Relaxed crystal structures

BaAuGa (P213), relaxed in r2SCAN:
{"group": "P2_13", "cell": {"a": 6.97}, "sites": [["Ba", "4a", 0.113, 0.113, 0.113], ["Au", "4a", 0.8362, 0.8362, 0.8362], ["Ga", "4a", 0.4122, 0.4122, 0.4122]]}

BaAuSn (Pnma), relaxed in r2SCAN:
{"group": "Pnma", "cell": {"a": 8.377, "b": 5.021, "c": 8.231}, "sites": [["Ba", "4c", 0.0118, 0.25, 0.6906], ["Au", "4c", 0.3135, 0.25, 0.4124], ["Sn", "4c", 0.1763, 0.25, 0.0878]]}

CsAuGa (I-42m), relaxed in r2SCAN:
{"group": "I-42m", "cell": {"a": 9.655, "c": 8.884}, "sites": [["Cs", "8f", 0.3005, 0, 0], ["Au", "8i", 0.1326, 0.1326, 0.3552], ["Ga", "8i", 0.1337, 0.1337, 0.6447]]}

CsAuGa (Cmce), relaxed in r2SCAN:
{"group": "Cmce", "cell": {"a": 11.619, "b": 9.129, "c": 8.64}, "sites": [["Cs", "8e", 0.25, 0.4163, 0.25], ["Au", "8f", 0, 0.1958, 0.3253], ["Ga", "8f", 0, 0.1283, 0.0455]]}

CsAuGa (Cmce), relaxed in r2SCAN:
{"group": "Cmce", "cell": {"a": 6.787, "b": 16.987, "c": 6.827}, "sites": [["Cs", "8f", 0, 0.1628, 0.0223], ["Au", "8e", 0.25, 0.497, 0.25], ["Ga", "8f", 0, 0.0775, 0.519]]}

CsAuHg (P4/nmm), relaxed in r2SCAN:
{"group": "P4/nmm", "origin": 2, "cell": {"a": 5.047, "c": 8.352}, "sites": [["Cs", "2c", 0.25, 0.25, 0.6654], ["Au", "2c", 0.25, 0.25, 0.2022], ["Hg", "2a", 0.75, 0.25, 0]]}

CsAuHg (I-42m), relaxed in r2SCAN:
{"group": "I-42m", "cell": {"a": 9.704, "c": 8.936}, "sites": [["Cs", "8f", 0.3051, 0, 0], ["Au", "8i", 0.1688, 0.1688, 0.3208], ["Hg", "8i", 0.1359, 0.1359, 0.6481]]}

CsAuGa (Cmce), relaxed in r2SCAN:
{"group": "Cmce", "cell": {"a": 12.756, "b": 7.879, "c": 8.98}, "sites": [["Cs", "8e", 0.25, 0.4607, 0.25], ["Au", "8f", 0, 0.178, 0.2021], ["Ga", "8f", 0, 0.1327, 0.9241]]}

CsAuGa (P21/c), relaxed in r2SCAN:
{"group": "P2_1/c", "cell": {"a": 12.778, "b": 6.306, "c": 5.979, "beta": 102.97}, "sites": [["Cs", "4e", 0.2794, 0.9998, 0.6345], ["Au", "4e", 0.1159, 0.0002, 0.056], ["Ga", "4e", 0.9999, 0.3385, 0.1465]]}

CsAuGa (Cmce), relaxed in r2SCAN:
{"group": "Cmce", "cell": {"a": 13.234, "b": 8.434, "c": 8.423}, "sites": [["Cs", "8e", 0.25, 0.4284, 0.25], ["Au", "8f", 0, 0.1258, 0.8894], ["Ga", "8f", 0, 0.17, 0.1853]]}

CsAuHg (P4/nmm), relaxed in r2SCANh:
{"group": "P4/nmm", "origin": 2, "cell": {"a": 5.062, "c": 8.364}, "sites": [["Cs", "2c", 0.25, 0.25, 0.6662], ["Au", "2c", 0.25, 0.25, 0.2028], ["Hg", "2a", 0.75, 0.25, 0]]}
